Relaxed surfaces of Cs3Ga13As10 (R-3)

Miller indices refer to the conventional cell with roughly a = 15.3 Å, c = 18.7 Å. A slab's termination, or an adsorbate's site, needn't be the most stable one. Unless it was free, the lattice is the bulk crystal's, which may come from another functional.

A (11-20) slab (40 As, 12 Cs and 52 Ga atoms), relaxed in r2SCAN+rVV10:
104
Lattice="10.774 0 0 -0.0016 15.2362 0 0 0 31.5923" pbc="T T F"
As 2.813 3.912 8.127
Cs 2.75 11.531 8.162
As 2.343 7.674 8.934
As 3.311 15.196 9.046
As 7.499 15.209 9.064
As 9.071 7.968 9.288
Cs 5.724 5.838 9.371
Ga 5.412 14.05 9.435
Cs 10.752 1.895 9.607
Ga 3.891 2.326 9.567
Ga 1.706 5.35 9.611
Ga 0.464 8.847 9.79
Ga 6.306 1.86 9.929
As 5.518 9.556 9.906
Ga 9.938 5.861 9.987
As 0.007 13.369 10.099
Ga 5.446 11.89 10.653
Ga 10.715 11.125 10.876
Ga 3.529 8.474 10.963
Ga 7.46 8.634 11.075
Ga 2.145 14.346 11.055
Ga 8.724 14.375 11.062
As 3.412 2.805 12.013
As 7.379 2.781 11.988
Ga 8.783 4.789 11.957
Ga 2.14 10.24 11.986
As 3.4 12.379 11.999
As 2.048 4.79 12.057
As 8.719 10.511 12.13
As 7.383 12.497 12.089
Ga 7.447 6.739 12.731
Ga 3.435 6.711 12.789
Ga 2.056 0.892 12.858
Ga 8.738 0.905 12.858
Ga 5.419 3.227 13.437
Ga 10.743 4.361 13.363
Cs 5.423 9.53 13.839
As 0.023 1.898 13.919
As 5.434 5.706 13.885
Cs 0.008 13.383 13.891
Ga 1.208 9.964 14.266
Ga 4.123 12.889 14.3
Ga 9.481 9.978 14.425
Ga 6.645 12.918 14.402
As 2.008 7.622 14.725
As 3.393 0.004 14.812
As 7.408 0.027 14.841
As 8.755 7.603 14.76
Ga 5.394 1.463 15.247
Ga 0.008 6.152 15.183
As 2.696 11.394 15.738
Cs 2.687 3.81 15.789
Cs 8.086 3.808 15.804
As 8.075 11.46 15.855
Ga 5.379 6.155 16.346
Ga 10.765 1.466 16.41
As 2.018 0.016 16.833
As 3.365 7.592 16.751
As 7.38 7.615 16.78
As 8.764 15.232 16.868
Ga 4.127 9.937 17.19
Ga 1.291 12.876 17.167
Ga 6.649 9.965 17.292
Ga 9.563 12.89 17.327
As 5.339 1.912 17.707
As 10.75 5.72 17.673
Cs 10.764 9.472 17.701
Cs 5.348 13.324 17.754
Ga 0.03 3.257 18.229
Ga 5.355 4.391 18.155
Ga 2.035 6.713 18.735
Ga 8.717 6.726 18.735
Ga 7.338 0.907 18.804
Ga 3.327 0.879 18.861
As 8.725 2.828 19.535
As 3.389 10.358 19.504
As 2.053 12.343 19.462
Ga 1.99 2.83 19.635
As 3.394 4.837 19.604
As 7.361 4.813 19.579
As 7.372 10.475 19.594
Ga 8.632 12.615 19.606
Ga 2.047 8.48 20.53
Ga 8.626 8.508 20.537
Ga 3.311 14.221 20.518
Ga 7.242 14.38 20.629
Ga 0.056 11.729 20.716
Ga 5.325 10.964 20.939
As 10.765 9.486 21.494
Ga 0.835 1.757 21.605
Ga 4.467 5.758 21.663
As 5.253 13.299 21.686
Ga 10.308 14.007 21.802
Ga 9.067 2.268 21.981
Ga 6.882 5.292 22.026
Cs 0.021 5.723 21.985
Cs 5.049 1.78 22.221
Ga 5.359 8.804 22.157
As 1.701 14.886 22.305
As 3.273 7.646 22.528
As 7.46 7.659 22.546
As 8.428 15.181 22.659
Cs 8.022 11.323 23.43
As 7.96 3.706 23.465

A (01-12) slab (40 As, 12 Cs and 52 Ga atoms), relaxed in r2SCAN+rVV10:
104
Lattice="10.774 0 0 0 15.2373 0 0 0 31.6496" pbc="T T F"
As 2.601 3.793 8.054
Cs 7.984 11.52 8.141
As 8.346 7.613 8.848
As 3.199 15.17 9.048
As 7.379 15.121 9.067
Cs 10.573 1.724 9.406
Ga 3.775 2.277 9.538
Ga 5.249 14.02 9.456
Ga 1.466 5.085 9.579
Ga 6.228 1.869 9.786
Cs 5.359 5.627 9.771
Ga 10.125 8.919 9.758
Ga 9.896 6.116 10.043
As 5.292 9.511 9.972
As 10.712 13.353 10.01
Ga 1.354 7.522 10.276
Ga 5.267 11.857 10.668
Ga 10.753 11.086 10.802
Ga 7.289 8.428 11.039
Ga 1.999 14.353 11.036
Ga 8.663 14.31 11.068
Ga 3.404 8.552 11.186
As 7.406 2.863 11.889
As 3.406 2.799 11.993
As 2.01 4.774 12.034
As 8.846 4.909 12.035
As 7.327 12.385 12.031
As 1.991 10.421 12.093
As 8.714 10.393 12.114
As 3.313 12.439 12.075
Ga 2.047 0.879 12.845
Ga 8.715 0.923 12.796
Ga 7.462 6.754 12.936
Ga 3.336 6.704 12.957
Ga 5.425 3.246 13.41
Ga 0.033 4.373 13.514
As 10.748 1.91 13.867
As 5.394 5.695 13.94
Cs 5.453 9.511 13.935
Cs 10.75 13.377 13.897
Ga 9.464 9.881 14.443
Ga 1.226 9.974 14.415
Ga 4.114 12.931 14.365
Ga 6.635 12.896 14.371
As 3.399 0.026 14.785
As 7.391 0.019 14.775
Ga 8.788 7.582 14.842
As 1.989 7.598 14.876
Ga 5.381 1.445 15.19
Ga 10.731 6.194 15.291
Cs 2.698 3.769 15.844
Cs 8.078 3.849 15.806
As 2.711 11.406 15.823
As 8.065 11.45 15.826
Ga 0.045 1.425 16.358
Ga 5.396 6.174 16.46
Ga 1.989 0.037 16.807
As 8.787 0.02 16.774
As 3.386 7.599 16.875
As 7.377 7.592 16.865
Ga 9.55 12.882 17.235
Ga 1.312 12.975 17.207
Ga 6.663 9.925 17.285
Ga 4.142 9.96 17.279
As 5.382 1.924 17.71
Cs 5.324 13.345 17.715
As 0.028 5.709 17.782
Cs 0.027 9.479 17.753
Ga 10.743 3.245 18.135
Ga 5.351 4.373 18.24
Ga 3.314 0.865 18.714
Ga 7.441 0.915 18.692
Ga 8.729 6.74 18.804
Ga 2.062 6.695 18.854
As 2.063 12.463 19.536
As 1.93 2.71 19.614
As 8.767 2.845 19.616
As 7.463 10.417 19.575
As 3.449 10.471 19.618
As 8.786 12.435 19.556
As 7.37 4.82 19.656
As 3.37 4.756 19.761
Ga 7.372 14.304 20.464
Ga 2.113 8.546 20.582
Ga 8.777 8.503 20.613
Ga 3.487 14.428 20.611
Ga 0.024 11.77 20.848
Ga 5.51 10.999 20.982
Ga 9.423 0.097 21.374
Ga 0.881 1.503 21.606
As 0.065 9.503 21.639
As 5.484 13.345 21.677
Cs 5.417 1.991 21.879
Ga 4.548 5.75 21.863
Ga 0.651 13.937 21.892
Ga 9.311 2.533 22.07
Ga 7.002 5.342 22.112
Cs 0.204 5.894 22.244
Ga 5.528 8.836 22.193
As 3.398 7.735 22.583
As 7.578 7.686 22.602
As 2.43 0.006 22.802
Cs 2.792 11.336 23.509
As 8.176 3.826 23.595

A (3-2-12) slab (60 As, 18 Cs and 78 Ga atoms), relaxed in r2SCAN+rVV10 with the first 64 atoms held:
156
Lattice="15.2362 0 0 0.0011 18.6616 0 0 0 30.3076" pbc="T T F"
Ga 9.953 0.492 12.639
Ga 5.267 9.792 12.589
As 7.61 15.885 12.94
As 11.416 17.105 12.937
As 7.62 6.565 12.958
As 3.818 7.779 12.973
Cs 11.409 7.81 12.955
As 7.624 8.999 12.969
Cs 3.825 17.073 12.954
As 7.614 18.318 12.951
Ga 5.28 5.73 13.27
Ga 9.967 15.092 13.321
Ga 4.367 13.633 13.71
Ga 10.832 4.282 13.796
Cs 1.895 4.669 14.017
As 13.322 4.684 14.047
Ga 0.881 1.229 14.13
As 0.003 8.179 14.097
As 1.883 13.998 14.057
Cs 13.295 13.985 14.056
As 15.219 17.514 14.108
Ga 14.339 10.515 14.156
As 4.798 1.956 14.585
As 10.405 1.972 14.565
As 4.798 11.308 14.574
Ga 10.437 11.29 14.583
Ga 9.083 5.759 14.832
Ga 6.125 15.071 14.836
Ga 2.358 8.136 14.967
Ga 12.856 17.554 14.974
Ga 8.588 9.829 15.141
Ga 0.885 11.985 15.147
Ga 6.729 0.458 15.161
Ga 14.263 2.614 15.166
Ga 5.257 4.307 15.341
Ga 9.996 13.551 15.334
Ga 13.768 6.683 15.475
Ga 1.491 16.033 15.472
As 2.816 1.135 15.734
Ga 12.414 1.152 15.725
As 2.816 10.486 15.723
As 12.445 10.47 15.743
Ga 8.511 1.927 16.151
As 7.612 4.263 16.211
Ga 6.734 11.214 16.178
As 7.633 13.591 16.2
Cs 5.72 7.774 16.29
As 9.529 7.759 16.261
As 5.733 17.106 16.251
Cs 9.557 17.119 16.252
Ga 12.018 8.161 16.511
Ga 3.249 17.472 16.598
Ga 2.335 6.712 17.038
Ga 12.885 16.013 16.987
As 15.227 3.444 17.339
As 3.797 4.664 17.335
As 15.231 5.877 17.35
Cs 11.442 4.632 17.352
As 0.002 12.786 17.356
Cs 3.791 14.031 17.354
As 11.436 14 17.371
As 0.006 15.22 17.367
Ga 2.348 2.651 17.719
Ga 12.898 11.951 17.668
Cs 3.791 1.662 8.287
As 0.015 0.264 8.413
As 0.085 2.718 8.375
As 11.373 1.414 8.59
Ga 13.008 3.112 8.825
Ga 13.026 18.419 9.244
Cs 9.354 17.055 9.379
Cs 5.891 7.797 9.485
As 5.631 17.202 9.546
As 7.606 1.866 9.552
Ga 11.992 7.667 9.649
As 9.546 7.771 9.571
As 7.654 11.204 9.582
Ga 14.23 9.17 9.844
Ga 3.249 16.67 9.79
As 2.651 14.331 9.932
Ga 2.843 4.957 9.959
As 12.294 14.356 9.996
As 12.419 5.111 10.15
Ga 8.171 13.485 10.157
Ga 7.074 4.039 10.333
Ga 1.359 18.248 10.375
Ga 9.89 1.871 10.551
Ga 0.884 3.533 10.606
Ga 8.704 5.842 10.778
Ga 5.624 11.519 10.792
Ga 6.45 15.221 10.752
Ga 12.832 16.585 10.946
Ga 6.164 0.487 11.025
Ga 9.139 9.803 10.995
Ga 14.109 13.068 11.038
Ga 2.29 6.977 11.181
Ga 4.598 13.671 11.233
As 10.493 4.223 11.336
As 4.815 4.264 11.32
As 10.428 13.574 11.376
Cs 1.934 10.889 11.59
Ga 14.363 5.047 11.746
Ga 0.952 14.41 11.693
As 1.892 1.558 11.833
As 15.184 7.461 11.758
As 13.349 10.847 11.814
As 15.208 16.705 11.813
Cs 13.298 1.53 12.081
Ga 4.387 1.928 12.08
Ga 10.885 11.242 12.126
Ga 11.966 1.201 18.181
Ga 3.227 10.515 18.227
Cs 9.553 10.913 18.227
As 9.502 1.596 18.493
As 7.667 4.982 18.549
As 5.723 10.884 18.475
As 7.644 14.399 18.495
Ga 8.488 7.396 18.562
Ga 6.664 16.694 18.614
Cs 5.681 1.554 18.717
As 12.424 17.531 18.932
As 2.799 8.179 18.987
As 12.358 8.22 18.972
Ga 5.325 5.466 19.127
Ga 3.018 17.433 19.074
Ga 13.712 2.64 19.313
Ga 1.451 11.956 19.282
Ga 8.743 18.036 19.27
Ga 10.02 14.52 19.362
Ga 1.99 0.923 19.516
Ga 14.147 6.601 19.53
Ga 1.166 15.884 19.556
Ga 6.731 8.909 19.702
Ga 12.961 10.572 19.757
Ga 6.257 12.857 19.932
Ga 0.541 8.404 19.975
As 10.432 7.332 20.157
Ga 14.681 17.619 20.151
Ga 4.771 7.485 20.349
As 10.558 16.748 20.311
As 4.965 16.773 20.376
Ga 8.62 3.273 20.464
Ga 4.367 14.435 20.517
As 15.197 1.239 20.725
As 13.304 4.671 20.737
Ga 10.858 4.776 20.658
Cs 1.724 4.646 20.823
As 0.009 10.577 20.756
As 1.985 13.903 20.762
Cs 13.498 14.049 20.929
Ga 9.826 12.685 21.064
Ga 9.843 9.33 21.483
As 11.478 11.029 21.718
As 7.529 9.725 21.932
As 7.6 12.179 21.895
Cs 3.823 10.781 22.021

A (01-12) slab (40 As, 12 Cs and 52 Ga atoms), relaxed in r2SCAN+rVV10:
104
Lattice="10.774 0 0 0 15.2373 0 0 0 31.6371" pbc="T T F"
As 2.596 11.431 8.06
Cs 2.565 3.885 8.226
As 8.331 15.198 8.822
As 3.227 7.535 9.049
As 7.404 7.518 9.059
Ga 5.314 6.398 9.441
Cs 10.584 9.366 9.427
Ga 3.791 9.902 9.519
Ga 10.045 1.388 9.638
Ga 1.476 12.743 9.588
Ga 6.238 9.477 9.801
Cs 5.376 13.22 9.781
As 5.275 1.883 9.957
As 10.724 5.748 10.027
Ga 9.891 13.769 10.076
Ga 1.254 15.199 10.325
Ga 5.354 4.233 10.654
Ga 10.683 3.491 10.836
Ga 7.283 0.789 10.999
Ga 8.663 6.703 11.05
Ga 2.015 6.735 11.055
Ga 3.376 0.919 11.168
As 7.408 10.484 11.893
As 7.35 4.774 12.036
As 3.414 10.41 11.984
As 2.014 12.381 12.03
As 8.85 12.527 12.04
As 1.977 2.812 12.074
As 8.692 2.755 12.114
As 3.343 4.807 12.052
Ga 8.724 8.541 12.79
Ga 2.065 8.499 12.852
Ga 3.323 14.316 12.947
Ga 7.46 14.376 12.926
Ga 5.425 10.866 13.409
Ga 0.041 11.989 13.512
Cs 5.441 1.892 13.916
Cs 10.756 5.766 13.9
As 10.758 9.525 13.865
As 5.39 13.317 13.929
Ga 9.465 2.262 14.441
Ga 1.223 2.359 14.404
Ga 4.12 5.311 14.357
Ga 6.64 5.276 14.367
As 3.409 7.64 14.786
As 7.398 7.637 14.769
Ga 8.782 15.206 14.831
As 1.986 15.221 14.868
Ga 5.387 9.062 15.188
Ga 10.728 13.816 15.281
As 2.712 3.789 15.81
As 8.066 3.83 15.827
Cs 2.698 11.386 15.844
Cs 8.08 11.47 15.793
Ga 0.05 9.04 16.356
Ga 5.391 13.794 16.449
As 8.792 7.635 16.769
Ga 1.996 7.65 16.806
As 3.38 15.219 16.868
As 7.369 15.216 16.851
Ga 9.555 5.26 17.233
Ga 1.313 5.357 17.196
Ga 4.138 2.343 17.27
Ga 6.658 2.308 17.28
Cs 0.022 1.852 17.737
Cs 5.337 5.727 17.721
As 5.388 9.539 17.708
As 0.02 13.331 17.772
Ga 10.737 10.867 18.125
Ga 5.353 11.99 18.228
Ga 3.318 8.48 18.711
Ga 7.454 8.54 18.69
Ga 2.054 14.315 18.847
Ga 8.713 14.357 18.785
As 2.086 4.863 19.523
As 3.428 2.844 19.601
As 7.435 2.812 19.585
As 8.801 4.807 19.563
As 1.928 10.329 19.597
As 8.764 10.475 19.607
As 3.37 12.372 19.744
As 7.364 12.446 19.653
Ga 7.402 6.7 20.469
Ga 2.115 0.916 20.587
Ga 8.763 0.883 20.582
Ga 3.495 6.829 20.638
Ga 0.095 4.128 20.801
Ga 5.424 3.386 20.983
Ga 9.524 7.657 21.312
As 0.054 1.87 21.61
Ga 0.887 9.087 21.561
As 5.503 5.736 21.68
Ga 4.54 13.379 21.836
Cs 5.402 9.636 21.856
Ga 0.733 6.231 21.999
Ga 9.302 10.113 22.049
Ga 6.987 12.954 22.118
Ga 5.464 1.221 22.196
Cs 0.194 13.49 22.21
As 3.374 0.101 22.578
As 7.551 0.084 22.588
As 2.447 7.658 22.815
Cs 8.213 3.733 23.411
As 8.182 11.425 23.577

A (10-11) slab (20 As, 6 Cs and 26 Ga atoms), relaxed in r2SCAN+rVV10 with the first 20 atoms held:
52
Lattice="10.774 0 0 0.0008 10.774 0 0 0 25.9309" pbc="T T F"
As 5.404 0.001 10.902
Cs 0.009 5.418 10.934
Ga 4.133 5.398 11.515
As 2 1.976 11.622
As 8.788 1.999 11.632
Ga 6.646 5.391 11.555
Ga 1.996 8.779 11.614
As 8.799 8.787 11.609
Ga 3.295 10.702 12.306
Ga 7.435 10.756 12.378
Ga 1.304 7.479 13.538
Cs 5.42 2.674 13.617
Ga 1.232 3.34 13.591
As 2.708 5.37 13.61
As 8.068 5.402 13.607
Ga 9.544 7.432 13.627
Cs 5.357 8.099 13.601
Ga 9.473 3.293 13.68
Ga 3.342 0.017 14.84
Ga 7.481 0.07 14.911
Cs 8.12 10.762 7.99
As 10.755 2.593 8.109
As 10.74 8.172 8.065
Cs 2.645 10.733 8.095
Ga 1.821 4.139 8.444
Ga 8.901 6.65 8.42
Ga 8.929 4.141 8.466
Ga 1.849 6.651 8.466
Ga 5.391 1.943 9.128
Ga 5.393 8.794 9.126
As 3.406 3.354 10.179
As 7.357 3.358 10.196
As 3.432 7.385 10.151
As 7.351 7.418 10.198
Ga 10.758 1.224 10.257
Ga 0.055 9.443 10.271
As 2.05 8.725 15.544
As 2.042 2.018 15.554
As 8.709 8.741 15.576
Ga 8.588 2.168 15.698
Ga 4.071 5.39 15.733
Ga 6.619 5.4 15.758
As 5.368 0.013 16.25
Ga 10.681 1.394 16.621
Ga 0.013 9.704 16.577
Cs 10.702 5.388 16.759
As 3.205 3.458 17.139
As 7.468 7.344 17.15
Ga 5.358 8.502 17.127
Ga 5.334 2.334 17.156
As 3.251 7.329 17.158
As 7.354 3.556 17.265

A (11-23) slab (60 As, 18 Cs and 78 Ga atoms), relaxed in r2SCAN+rVV10 with the first 61 atoms held:
156
Lattice="10.774 0 0 0.0008 24.0921 0 0 0 30.5342" pbc="T T F"
Cs 5.357 2.429 12.379
Ga 3.295 5.337 12.385
Ga 7.435 5.352 12.473
As 2.001 7.474 12.689
As 8.789 7.49 12.708
Ga 6.644 23.145 13.04
Ga 4.131 23.169 13.008
As 3.391 20.79 13.318
As 7.361 20.8 13.345
Ga 5.401 19.298 13.396
Cs 0.01 10.861 13.613
Cs 2.676 16.842 13.607
Cs 8.102 16.885 13.557
Cs 10.768 22.867 13.551
As 3.417 12.928 13.819
As 7.387 12.938 13.846
Ga 5.377 14.43 13.768
Ga 4.134 10.583 14.124
Ga 6.647 10.559 14.156
As 1.988 2.145 14.456
As 8.776 2.161 14.475
Ga 3.342 4.283 14.691
Ga 7.482 4.299 14.778
Cs 5.421 7.206 14.785
As 0.004 19.278 14.807
Ga 0.073 14.763 14.872
As 3.395 0.265 15.095
As 7.38 0.269 15.101
Ga 9.474 7.732 15.118
Ga 1.233 7.814 15.06
Ga 2.056 20.555 15.432
Ga 8.683 20.565 15.419
Ga 5.393 18.138 15.626
Ga 1.997 13.563 15.724
As 8.799 13.572 15.723
Ga 0.02 2.222 16.019
As 5.373 3.606 16.002
As 2.709 9.621 15.985
As 8.069 9.651 15.997
As 5.405 15.666 15.98
Ga 10.758 17.05 15.962
As 1.979 5.701 16.258
Ga 8.781 5.71 16.258
Ga 5.385 1.134 16.356
Ga 8.722 22.809 16.55
Ga 2.096 22.799 16.562
Ga 1.304 11.54 16.864
Ga 9.545 11.458 16.922
As 3.398 19.004 16.881
As 7.383 19.007 16.887
Ga 10.705 4.509 17.11
Cs 5.357 12.066 17.197
Ga 3.296 14.973 17.203
As 0.001 24.087 17.175
Ga 7.435 14.989 17.291
As 2.002 17.111 17.507
As 8.79 17.127 17.526
Ga 4.131 8.714 17.826
Ga 6.644 8.69 17.858
As 3.391 6.334 18.136
As 7.361 6.345 18.163
As 3.188 11.025 8.298
As 7.595 11.033 8.307
Cs 0.077 1.497 8.532
Cs 0.007 13.379 8.456
As 3.411 3.278 8.728
Ga 4.206 13.162 8.691
Ga 6.57 13.159 8.716
Cs 2.69 7.259 8.761
Cs 8.131 7.318 8.761
Ga 6.974 0.797 8.858
As 7.63 3.376 8.871
Ga 5.391 10.214 8.991
Ga 5.478 4.345 9.327
As 1.942 16.548 9.435
As 8.849 16.502 9.419
Ga 4.434 1.138 9.525
Ga 1.557 22.227 9.5
Cs 5.419 21.603 9.805
As 0.005 9.639 9.856
As 3.341 14.737 10.34
Ga 7.769 18.471 10.306
Ga 0.13 5.188 10.424
As 7.437 14.734 10.357
Ga 3.144 18.357 10.437
Ga 9.751 22.404 10.364
Ga 2.025 10.91 10.538
Ga 8.76 10.911 10.545
Ga 2.135 3.844 10.754
Ga 5.401 8.578 10.906
As 8.807 3.942 10.961
Ga 0 16.665 11.084
As 2.731 24.062 11.097
As 8.04 0.028 11.154
As 5.411 6.066 11.177
Ga 10.76 7.594 11.197
As 5.424 18.002 11.234
As 1.96 20.258 11.389
Ga 8.821 20.354 11.375
Ga 5.388 15.528 11.536
Ga 2.065 13.14 11.742
Ga 8.752 13.15 11.734
Ga 1.323 1.871 11.994
Ga 9.542 1.804 12.089
As 3.369 9.386 12.077
As 7.42 9.396 12.088
Ga 10.688 18.957 12.243
As 0.005 14.463 12.345
Ga 5.404 4.854 18.222
Cs 10.757 8.309 18.22
Cs 8.109 2.535 18.319
Cs 0.036 20.336 18.252
Cs 2.675 2.514 18.399
As 3.425 22.563 18.647
As 7.364 22.572 18.645
Ga 5.37 24.073 18.551
Ga 4.089 20.189 18.989
Ga 6.623 20.185 18.981
As 1.983 11.708 19.263
As 8.814 11.744 19.313
Ga 3.296 13.913 19.519
As 0 4.787 19.619
Ga 7.392 13.82 19.579
Ga 0.067 0.341 19.713
As 3.338 9.812 19.94
As 7.475 9.819 19.942
Ga 1.244 17.373 19.963
Ga 9.499 17.524 20.017
Cs 5.368 16.847 20.063
Ga 2.122 5.894 20.311
Ga 8.609 5.894 20.301
Ga 5.404 3.825 20.509
As 8.773 23.177 20.534
Ga 5.409 10.967 20.613
Ga 2.009 23.17 20.573
As 5.362 1.313 20.663
As 5.349 13.288 20.843
Ga 8.916 15.283 20.783
As 2.738 19.194 20.845
Ga 0.017 2.635 20.896
Ga 0.058 11.655 20.885
As 7.981 19.297 20.865
As 2.123 15.363 21.129
Ga 1.738 8.22 21.15
Ga 9.047 8.202 21.18
Ga 0.187 14.054 21.418
Ga 1.343 21.042 21.409
Ga 7.607 1.029 21.513
Ga 9.608 20.926 21.451
Ga 3.082 0.93 21.644
As 7.318 4.609 21.92
As 3.5 4.664 21.891
Cs 5.328 21.721 22.112
As 0.011 9.552 22.163
As 1.982 2.849 22.478
As 8.835 2.779 22.494
